Relaxed crystal structures

Cu3Ta7O19 (P21/m), relaxed in r2SCAN+U:
{"group": "P2_1/m", "cell": {"a": 6.19, "b": 20.204, "c": 6.207, "beta": 118.54}, "sites": [["Cu", "2a", 0, 0, 0], ["Cu", "2b", 0.5, 0, 0], ["Cu", "2c", 0, 0, 0.5], ["Ta", "2d", 0.5, 0, 0.5], ["Ta", "4f", 0.165, 0.1566, 0.4685], ["Ta", "4f", 0.1981, 0.6562, 0.1653], ["Ta", "4f", 0.4815, 0.6568, 0.816], ["O", "2e", 0.1414, 0.25, 0.4264], ["O", "2e", 0.5721, 0.25, 0.2096], ["O", "2e", 0.7927, 0.25, 0.8636], ["O", "4f", 0.0576, 0.6537, 0.392], ["O", "4f", 0.1655, 0.1531, 0.0872], ["O", "4f", 0.1664, 0.6389, 0.8284], ["O", "4f", 0.2258, 0.057, 0.4721], ["O", "4f", 0.2561, 0.5558, 0.2233], ["O", "4f", 0.4238, 0.1544, 0.8333], ["O", "4f", 0.4654, 0.5571, 0.7439], ["O", "4f", 0.4943, 0.663, 0.4996]]}

Cu3WO6 (Ia-3), relaxed in r2SCAN+U:
{"group": "Ia-3", "cell": {"a": 9.55}, "sites": [["Cu", "24d", 0.2833, 0, 0.25], ["W", "8a", 0, 0, 0], ["O", "48e", 0.0689, 0.1128, 0.6518]]}

La4Cu2O9 (Pbcn), relaxed in r2SCAN+U:
{"group": "Pbcn", "cell": {"a": 11.852, "b": 6.363, "c": 11.768}, "sites": [["La", "8d", 0.0099, 0.2454, 0.0851], ["La", "8d", 0.163, 0.8033, 0.2634], ["Cu", "8d", 0.2688, 0.0748, 0.0124], ["O", "8d", 0.2007, 0.1223, 0.1486], ["O", "8d", 0.1259, 0.0491, 0.9506], ["O", "8d", 0.3327, 0.0476, 0.8672], ["O", "8d", 0.4094, 0.1022, 0.0835], ["O", "4c", 0, 0.023, 0.25]]}

Cu2Nb4O11 (C2/c), relaxed in r2SCAN+U:
{"group": "C2/c", "cell": {"a": 10.634, "b": 6.357, "c": 12.983, "beta": 107.05}, "sites": [["Nb", "4c", 0.25, 0.25, 0], ["Nb", "4e", 0, 0.6032, 0.25], ["Nb", "8f", 0.6841, 0.5735, 0.2527], ["Cu", "4a", 0, 0, 0], ["Cu", "4d", 0.25, 0.25, 0.5], ["O", "4e", 0, 0.038, 0.25], ["O", "8f", 0.8716, 0.3844, 0.2498], ["O", "8f", 0.8435, 0.7616, 0.2764], ["O", "8f", 0.9162, 0.6643, 0.0988], ["O", "8f", 0.6572, 0.6029, 0.0939], ["O", "8f", 0.7586, 0.0153, 0.0895]]}
